Relaxed structures: Cu(111) on HfC(110) (rock salt structure)

The metal film is strained to fit the substrate, and the learned potential PET-MAD placed it. DFT then relaxed the substrate's upper half and the film's two nearest planes, with the rest of the film rigid.

The substrate's slab alone (20 C and 20 Hf atoms), relaxed in r2SCAN+rVV10:
40
Lattice="6.5481 0 0 0 9.2605 0 0 0 25.7854" pbc="T T F"
C 0 2.315 5.5
C 3.274 2.315 5.5
C 0 6.945 5.5
C 3.274 6.945 5.5
Hf 0 0.001 5.58
Hf 3.274 0.001 5.58
Hf 0 4.631 5.58
Hf 3.274 4.631 5.58
C 1.637 0.001 7.022
C 4.911 0.001 7.022
C 1.637 4.631 7.022
C 4.911 4.631 7.022
Hf 1.637 2.316 7.056
Hf 4.912 2.316 7.056
Hf 1.637 6.946 7.056
Hf 4.912 6.946 7.056
Hf 0 0 8.716
Hf 3.274 0 8.716
C 0 2.315 8.716
C 3.274 2.315 8.716
Hf 0 4.63 8.716
Hf 3.274 4.63 8.716
C 0 6.945 8.716
C 3.274 6.945 8.716
C 1.637 0.001 10.41
C 4.911 0.001 10.41
Hf 1.637 2.316 10.376
Hf 4.911 2.316 10.376
C 1.637 4.631 10.41
C 4.911 4.631 10.41
Hf 1.637 6.946 10.376
Hf 4.911 6.946 10.376
Hf 0 0.001 11.851
Hf 3.274 0.001 11.851
C 0 2.315 11.931
C 3.274 2.315 11.931
Hf 0 4.631 11.851
Hf 3.274 4.631 11.851
C 0 6.945 11.931
C 3.274 6.945 11.931

The strained film alone (44 Cu atoms), relaxed in r2SCAN+rVV10:
44
Lattice="6.5481 0 0 0 9.2605 0 0 0 25.7854" pbc="T T F"
Cu 2.425 0.552 14.177
Cu 4.806 1.394 14.177
Cu 0.639 2.235 14.177
Cu 3.02 3.077 14.177
Cu 5.401 3.919 14.177
Cu 1.234 4.761 14.177
Cu 3.616 5.603 14.177
Cu 5.997 6.445 14.177
Cu 1.83 7.287 14.177
Cu 4.211 8.129 14.177
Cu 0.044 8.97 14.177
Cu 3.884 0.287 16.212
Cu 6.265 1.129 16.212
Cu 2.098 1.971 16.212
Cu 4.479 2.813 16.212
Cu 0.312 3.655 16.212
Cu 2.693 4.497 16.212
Cu 5.074 5.338 16.212
Cu 0.907 6.18 16.212
Cu 3.289 7.022 16.212
Cu 5.67 7.864 16.212
Cu 1.503 8.706 16.212
Cu 5.342 0.025 18.257
Cu 1.175 0.867 18.257
Cu 3.556 1.709 18.257
Cu 5.938 2.551 18.257
Cu 1.771 3.393 18.257
Cu 4.152 4.235 18.257
Cu 6.533 5.077 18.257
Cu 2.366 5.918 18.257
Cu 4.747 6.76 18.257
Cu 0.58 7.602 18.257
Cu 2.961 8.444 18.257
Cu 2.564 0.587 20.313
Cu 4.945 1.429 20.313
Cu 0.778 2.27 20.313
Cu 3.16 3.112 20.313
Cu 5.541 3.954 20.313
Cu 1.374 4.796 20.313
Cu 3.755 5.638 20.313
Cu 6.136 6.48 20.313
Cu 1.969 7.322 20.313
Cu 4.35 8.163 20.313
Cu 0.183 9.005 20.313
